Relaxed point defects in CuGaO2 (R-3m)

Each is one defect in a periodic cell, named by the atoms that it adds and removes. Nearby atoms may have rearranged, and its site needn't be the most stable one. Unless it was free, the lattice is the bulk crystal's, which may come from another functional.

Ga in place of one O atom (Cu20Ga21O39, charge -1), loosely relaxed in r2SCAN+rVV10:
80
Lattice="0 10.2329 0 7.385 4.2637 -5.7094 -7.385 4.2637 -5.7094" pbc="T T T"
Cu 0.013 13.607 -11.379
Ga 0.022 18.029 -10.702
O -1.641 11.163 -9.603
O 1.639 11.171 -9.599
O 0.002 13.595 -9.541
O -1.526 16.049 -9.489
O 1.522 16.052 -9.485
Ga 0.001 10.124 -9.052
Ga -1.402 7.618 -8.494
Ga 1.41 7.613 -8.469
Ga -2.947 10.203 -8.531
Ga 2.948 10.202 -8.535
Ga -1.482 12.74 -8.513
Ga 1.483 12.74 -8.504
Ga -2.975 15.297 -8.478
Ga -0.001 15.258 -8.516
Ga 2.975 15.293 -8.48
O -1.435 9.367 -7.613
O 1.442 9.365 -7.607
O -0.001 11.835 -7.631
O -2.945 6.801 -7.518
O 2.953 6.797 -7.518
O 4.424 9.342 -7.528
O -4.42 9.351 -7.521
O -2.99 11.913 -7.515
O 2.997 11.906 -7.513
O -1.488 14.419 -7.493
O 1.491 14.417 -7.487
O -4.484 14.475 -7.543
O 4.484 14.475 -7.541
O 0.001 6.666 -7.423
Cu -1.426 9.368 -5.762
Cu 1.419 9.378 -5.76
Cu -0.012 11.873 -5.791
Cu 1.467 4.227 -5.66
Cu 4.596 4.246 -5.687
Cu -2.915 6.808 -5.676
Cu 2.937 6.794 -5.677
Cu -5.588 7.021 -5.738
Cu 5.602 7.019 -5.742
Cu -4.402 9.396 -5.67
Cu 4.405 9.384 -5.675
Cu -5.884 11.858 -5.656
Cu -3.016 11.903 -5.689
Cu 3.033 11.896 -5.685
Cu 5.862 11.892 -5.651
Cu -4.643 14.47 -5.689
Cu -1.457 14.455 -5.664
Cu -0.005 6.699 -5.61
O -1.486 9.33 -3.907
O 1.483 9.331 -3.907
O -2.975 11.915 -3.853
O 0.001 11.979 -3.944
O -4.469 4.224 -3.845
O 4.458 4.226 -3.846
O -1.486 4.264 -3.832
O 1.488 4.263 -3.828
O -2.931 6.778 -3.835
O -0.004 6.801 -3.788
O 2.931 6.779 -3.837
O -4.407 9.357 -3.822
O 4.405 9.358 -3.826
O 2.973 11.92 -3.85
Ga -2.983 3.391 -2.871
Ga 0.001 3.402 -2.859
Ga 2.986 3.392 -2.859
Ga -1.475 11.067 -2.941
Ga 1.474 11.068 -2.941
Ga -1.479 5.952 -2.797
Ga 1.478 5.953 -2.803
Ga -2.94 8.496 -2.848
Ga 0 8.533 -2.816
Ga 2.942 8.497 -2.85
O -0.003 10.298 -1.989
O -1.489 2.552 -1.872
O 1.49 2.553 -1.867
O 0.001 5.082 -1.802
O -1.48 7.658 -1.814
O 1.485 7.655 -1.82
Cu 0.012 1.239 -0.254

Ga in place of one O atom (Cu20Ga21O39, charge -3), loosely relaxed in r2SCAN+rVV10:
80
Lattice="0 10.2329 0 7.385 4.2637 -5.7094 -7.385 4.2637 -5.7094" pbc="T T T"
Cu -0.006 13.638 -11.365
Ga -0.025 18.14 -10.595
O -1.623 11.155 -9.585
O 1.63 11.164 -9.581
O 0.001 13.584 -9.523
O -1.553 15.966 -9.473
O 1.538 15.99 -9.481
Ga 0.007 10.069 -9.063
Ga -1.455 7.621 -8.608
Ga 1.45 7.638 -8.614
Ga -2.958 10.185 -8.54
Ga 2.97 10.192 -8.535
Ga -1.479 12.726 -8.494
Ga 1.481 12.73 -8.493
Ga -0.002 15.272 -8.511
Ga 2.98 15.287 -8.452
Ga -2.984 15.273 -8.438
O -1.453 9.345 -7.62
O 1.464 9.362 -7.613
O 0.002 11.836 -7.608
O -0.003 6.714 -7.484
O -2.954 6.795 -7.52
O 2.955 6.802 -7.527
O -4.455 9.366 -7.499
O 4.465 9.361 -7.5
O -2.996 11.891 -7.507
O 3.006 11.902 -7.505
O -1.478 14.4 -7.463
O 1.484 14.405 -7.468
O -4.494 14.462 -7.535
O 4.491 14.474 -7.547
Cu -1.447 9.339 -5.78
Cu 1.439 9.359 -5.776
Cu 0.004 11.886 -5.779
Cu -5.141 4.238 -5.666
Cu 5.07 4.239 -5.677
Cu -0.013 6.74 -5.664
Cu 2.925 6.843 -5.687
Cu -2.906 6.857 -5.68
Cu -5.586 7.002 -5.725
Cu 5.595 7.011 -5.73
Cu -4.434 9.396 -5.653
Cu -5.966 11.904 -5.653
Cu -3.019 11.856 -5.681
Cu 3.055 11.872 -5.677
Cu -1.387 4.218 -5.647
Cu 4.468 9.416 -5.648
Cu 5.905 11.904 -5.649
Cu 1.412 14.45 -5.65
O -1.486 9.321 -3.927
O 1.491 9.319 -3.926
O -2.967 11.913 -3.851
O 0.006 11.985 -3.939
O -4.331 4.266 -3.84
O -1.451 4.275 -3.823
O 1.46 4.269 -3.823
O 4.328 4.256 -3.836
O -2.917 6.799 -3.837
O 0 6.801 -3.828
O 2.923 6.795 -3.843
O -4.411 9.343 -3.806
O 4.408 9.333 -3.799
O 2.968 11.908 -3.845
Ga -1.48 11.058 -2.953
Ga -2.962 3.4 -2.86
Ga 2.965 3.394 -2.854
Ga 1.485 11.054 -2.947
Ga 0.004 3.405 -2.842
Ga -1.469 5.962 -2.803
Ga 1.474 5.96 -2.813
Ga -2.936 8.504 -2.833
Ga 0.001 8.527 -2.842
Ga 2.94 8.496 -2.828
O 0 10.283 -2.037
O -1.476 2.551 -1.873
O 1.485 2.553 -1.867
O 0.004 5.097 -1.794
O -1.464 7.657 -1.832
O 1.464 7.654 -1.831
Cu 0.007 1.238 -0.325

Ga in place of one O atom (Cu20Ga21O39, charge +2, atomic moments summing to 0.8 μB), loosely relaxed in r2SCAN+rVV10:
80
Lattice="0 10.2329 0 7.385 4.2637 -5.7094 -7.385 4.2637 -5.7094" pbc="T T T"
Cu 0.967 9.154 -10.396
O -1.468 11.075 -9.554
O 1.517 11.094 -9.571
O -0.004 13.637 -9.572
O -1.506 16.19 -9.558
O 1.457 16.215 -9.57
Ga -2.966 10.236 -8.572
Ga -1.487 12.799 -8.56
Ga -0.013 15.34 -8.571
Ga 2.948 15.352 -8.579
Ga -1.574 7.619 -8.485
Ga 1.503 7.654 -8.492
Ga -0.016 10.288 -8.454
Ga 3 10.259 -8.499
Ga 1.479 12.823 -8.537
Ga -2.985 15.323 -8.539
O -0.029 6.863 -7.591
O -1.461 9.337 -7.587
O -4.423 9.374 -7.553
O 4.417 14.501 -7.566
O -3.004 6.797 -7.523
O 2.956 6.821 -7.54
O 1.486 9.396 -7.534
O 4.449 9.372 -7.528
O -2.951 11.929 -7.55
O 0.006 11.967 -7.532
O 2.95 11.96 -7.533
O -4.443 14.476 -7.531
O -1.479 14.502 -7.544
O 1.47 14.528 -7.549
Ga 6.766 14.003 -5.823
Cu 1.472 4.291 -5.704
Cu 4.344 4.27 -5.715
Cu -2.977 6.816 -5.685
Cu -0.009 6.826 -5.731
Cu 2.933 6.799 -5.696
Cu 5.941 6.788 -5.693
Cu -5.842 7.016 -5.716
Cu -1.474 9.335 -5.731
Cu -4.427 9.378 -5.71
Cu 1.491 9.401 -5.691
Cu 4.441 9.388 -5.689
Cu 7.379 9.37 -5.707
Cu 5.825 11.785 -5.714
Cu 2.931 11.922 -5.688
Cu -5.947 11.96 -5.709
Cu -2.954 11.954 -5.709
Cu 0.011 11.956 -5.689
Cu -4.264 14.464 -5.702
Cu -1.476 14.479 -5.699
O -1.484 4.245 -3.854
O 4.431 4.249 -3.858
O -4.403 4.299 -3.852
O 1.472 4.26 -3.863
O 0 6.8 -3.887
O 2.947 6.814 -3.858
O -4.444 9.38 -3.867
O -1.498 9.365 -3.893
O 1.482 9.378 -3.855
O 4.425 9.375 -3.853
O 0.005 11.933 -3.853
O -2.97 11.952 -3.866
O -2.954 6.818 -3.849
O 2.941 11.926 -3.846
Ga 2.923 3.403 -2.854
Ga -1.468 5.953 -2.87
Ga -2.958 8.529 -2.866
Ga -0.004 8.5 -2.924
Ga -1.489 11.083 -2.909
Ga -2.931 3.4 -2.812
Ga -0.005 3.402 -2.847
Ga 1.472 5.961 -2.846
Ga 2.943 8.514 -2.843
Ga 1.464 11.073 -2.825
O -1.487 7.651 -1.861
O -0.045 10.194 -1.88
O -1.47 2.528 -1.828
O 1.467 2.56 -1.833
O 0 5.109 -1.84
O 1.455 7.672 -1.843

Ga in place of one O atom (Cu20Ga21O39, charge -2, atomic moments summing to 0.8 μB), loosely relaxed in r2SCAN+rVV10:
80
Lattice="0 10.2329 0 7.385 4.2637 -5.7094 -7.385 4.2637 -5.7094" pbc="T T T"
Cu -0.002 13.616 -11.372
Ga -0.043 18.094 -10.646
O -1.635 11.155 -9.595
O 1.643 11.174 -9.589
O 0.002 13.585 -9.532
O -1.541 15.996 -9.48
O 1.524 16.029 -9.483
Ga 0.007 10.098 -9.078
Ga -1.424 7.618 -8.543
Ga 1.42 7.628 -8.54
Ga -2.95 10.193 -8.528
Ga 2.958 10.2 -8.529
Ga -1.48 12.729 -8.502
Ga 1.483 12.736 -8.496
Ga -2.98 15.279 -8.464
Ga -0.003 15.261 -8.515
Ga 2.975 15.296 -8.471
O -1.445 9.355 -7.613
O 1.452 9.365 -7.61
O 0.002 11.832 -7.623
O -2.948 6.794 -7.521
O 2.95 6.801 -7.523
O -4.437 9.356 -7.509
O 4.442 9.351 -7.517
O -2.995 11.903 -7.512
O 3.004 11.908 -7.51
O -1.485 14.405 -7.478
O 1.488 14.414 -7.48
O -4.493 14.467 -7.548
O 4.489 14.476 -7.548
O -0.002 6.686 -7.45
Cu -1.43 9.364 -5.768
Cu 1.422 9.374 -5.769
Cu -0.002 11.867 -5.788
Cu 1.448 4.225 -5.655
Cu -2.911 6.816 -5.679
Cu 2.938 6.803 -5.682
Cu -5.567 7.04 -5.732
Cu 5.617 7.004 -5.738
Cu -4.414 9.406 -5.661
Cu 4.441 9.397 -5.663
Cu -5.94 11.907 -5.653
Cu -3.025 11.894 -5.685
Cu 3.05 11.89 -5.681
Cu 5.876 11.894 -5.651
Cu -4.764 14.475 -5.684
Cu -1.436 14.453 -5.656
Cu 4.726 14.458 -5.681
Cu -0.008 6.709 -5.633
O -1.483 9.33 -3.913
O 1.483 9.325 -3.918
O -2.972 11.917 -3.851
O 0.002 11.981 -3.943
O -4.411 4.242 -3.838
O 4.393 4.238 -3.836
O -1.474 4.27 -3.827
O 1.475 4.265 -3.824
O -2.924 6.787 -3.837
O -0.002 6.801 -3.805
O 2.927 6.78 -3.839
O 4.406 9.34 -3.814
O -4.408 9.356 -3.813
O 2.969 11.913 -3.847
Ga -2.976 3.395 -2.862
Ga -0.001 3.405 -2.854
Ga 2.973 3.39 -2.854
Ga -1.475 11.066 -2.942
Ga 1.476 11.061 -2.949
Ga -1.474 5.959 -2.799
Ga 1.475 5.956 -2.804
Ga -2.937 8.5 -2.846
Ga 0 8.532 -2.824
Ga 2.938 8.491 -2.847
O 0.002 10.295 -2.004
O -1.483 2.551 -1.874
O 1.484 2.552 -1.864
O 0.001 5.088 -1.798
O -1.475 7.658 -1.825
O 1.474 7.658 -1.824
Cu 0.065 1.243 -0.284

Ga in place of one Cu atom (Cu19Ga21O40, charge +2), loosely relaxed in r2SCAN+rVV10:
80
Lattice="0 10.2329 0 7.385 4.2637 -5.7094 -7.385 4.2637 -5.7094" pbc="T T T"
O -0.002 8.541 -9.663
O -1.466 11.073 -9.58
O 1.463 11.072 -9.58
O -0.001 13.631 -9.581
O -1.481 16.197 -9.583
O 1.482 16.194 -9.583
Ga -1.49 7.661 -8.57
Ga 1.49 7.66 -8.575
Ga -2.957 10.225 -8.558
Ga 2.958 10.224 -8.561
Ga -1.477 12.796 -8.558
Ga 1.478 12.796 -8.559
Ga -2.95 15.342 -8.563
Ga 0.001 15.346 -8.577
Ga 2.951 15.341 -8.561
Ga 0.002 10.245 -8.488
O -2.96 6.819 -7.557
O 0.002 6.844 -7.586
O 2.962 6.819 -7.557
O -4.428 9.36 -7.558
O -1.469 9.363 -7.559
O 1.473 9.36 -7.561
O 4.429 9.36 -7.556
O -2.943 11.926 -7.558
O 2.947 11.925 -7.559
O -4.441 14.491 -7.553
O -1.474 14.499 -7.558
O 1.476 14.498 -7.556
O 4.446 14.492 -7.552
O 0.002 11.946 -7.543
Ga 7.356 4.881 -5.712
Cu -5.877 6.843 -5.705
Cu -2.937 6.832 -5.713
Cu -0.005 6.831 -5.727
Cu 2.94 6.84 -5.713
Cu 5.868 6.86 -5.706
Cu 1.468 9.339 -5.702
Cu -4.418 9.367 -5.712
Cu -1.453 9.36 -5.702
Cu 4.406 9.363 -5.711
Cu -5.867 11.858 -5.711
Cu -2.937 11.913 -5.715
Cu -0.004 11.944 -5.696
Cu 2.953 11.919 -5.716
Cu 5.872 11.877 -5.711
Cu -4.427 14.498 -5.719
Cu -1.454 14.483 -5.713
Cu 1.451 14.476 -5.712
Cu 4.446 14.496 -5.718
O -1.48 4.241 -3.866
O 1.48 4.24 -3.866
O -4.445 4.262 -3.882
O 4.446 4.264 -3.882
O -2.958 6.809 -3.871
O -0.002 6.801 -3.876
O 2.959 6.81 -3.87
O -4.424 9.367 -3.866
O 4.423 9.366 -3.867
O -2.959 11.931 -3.87
O 2.958 11.933 -3.872
O -1.454 9.366 -3.844
O 1.452 9.365 -3.846
O 0 11.917 -3.844
Ga -2.96 3.404 -2.872
Ga 0 3.406 -2.862
Ga 2.961 3.404 -2.869
Ga -1.477 5.953 -2.862
Ga 1.478 5.954 -2.865
Ga -2.951 8.512 -2.854
Ga -1.493 11.075 -2.894
Ga 1.496 11.075 -2.889
Ga 0.001 8.485 -2.837
Ga 2.953 8.511 -2.849
O -1.475 2.543 -1.832
O 1.477 2.54 -1.831
O 0.002 5.099 -1.844
O -1.48 7.656 -1.84
O 1.482 7.653 -1.84
O 0.005 10.235 -1.756
Cu 0.004 5.138 -0.003

Ga in place of one Cu atom (Cu19Ga21O40, charge +1, atomic moments summing to 0.9 μB), relaxed in r2SCAN+rVV10:
80
Lattice="0 10.2329 0 7.385 4.2637 -5.7094 -7.385 4.2637 -5.7094" pbc="T T T"
O -0.001 8.507 -9.609
O -1.479 11.082 -9.56
O 1.477 11.082 -9.561
O -0.001 13.63 -9.58
O -1.481 16.19 -9.58
O 1.48 16.189 -9.579
Ga -1.482 7.66 -8.567
Ga 1.482 7.66 -8.569
Ga -2.955 10.226 -8.556
Ga 2.956 10.225 -8.557
Ga -1.479 12.79 -8.559
Ga 1.479 12.791 -8.559
Ga -2.951 15.34 -8.564
Ga 0 15.34 -8.575
Ga 2.952 15.34 -8.562
Ga 0.001 10.233 -8.511
O -2.956 6.816 -7.559
O 0.001 6.82 -7.568
O 2.958 6.817 -7.558
O -4.429 9.365 -7.556
O -1.474 9.365 -7.553
O 1.477 9.364 -7.554
O 4.431 9.365 -7.557
O -2.954 11.932 -7.553
O 2.957 11.931 -7.554
O -4.438 14.493 -7.557
O -1.476 14.493 -7.558
O 1.478 14.492 -7.557
O 4.441 14.492 -7.555
O 0.002 11.94 -7.546
Cu -4.428 4.271 -5.717
Cu 4.43 4.272 -5.716
Cu -5.86 6.849 -5.709
Cu -2.949 6.823 -5.713
Cu -0.001 6.816 -5.716
Cu 2.953 6.827 -5.713
Cu 5.86 6.857 -5.708
Cu 1.473 9.347 -5.704
Cu -4.423 9.366 -5.711
Cu -1.467 9.354 -5.704
Cu 4.423 9.361 -5.711
Cu -5.869 11.861 -5.709
Cu -2.959 11.924 -5.713
Cu -0.001 11.941 -5.703
Cu 2.962 11.925 -5.714
Cu 5.869 11.87 -5.71
Cu -1.462 14.49 -5.715
Cu 1.46 14.486 -5.714
O -4.442 4.261 -3.876
O -1.478 4.253 -3.871
O 1.478 4.253 -3.871
O 4.442 4.261 -3.875
O -2.958 6.811 -3.869
O -0.001 6.808 -3.867
O 2.958 6.811 -3.868
O -4.427 9.368 -3.865
O -1.467 9.363 -3.856
O 1.466 9.362 -3.856
O 4.425 9.368 -3.866
O -2.96 11.928 -3.871
O -0.001 11.923 -3.858
O 2.959 11.928 -3.873
Ga -2.96 3.406 -2.873
Ga 0.001 3.406 -2.864
Ga 2.96 3.405 -2.873
Ga -1.479 5.958 -2.86
Ga 1.479 5.958 -2.861
Ga -2.951 8.515 -2.853
Ga 2.952 8.514 -2.851
Ga -1.486 11.074 -2.886
Ga 1.487 11.074 -2.885
Ga 0.001 8.498 -2.839
O -1.486 2.556 -1.856
O 1.489 2.555 -1.857
O 0.002 5.102 -1.846
O -1.48 7.656 -1.84
O 1.483 7.654 -1.84
O 0.001 10.21 -1.813
Ga 0.001 0.638 -0.005
Cu 0.002 5.126 -0.003
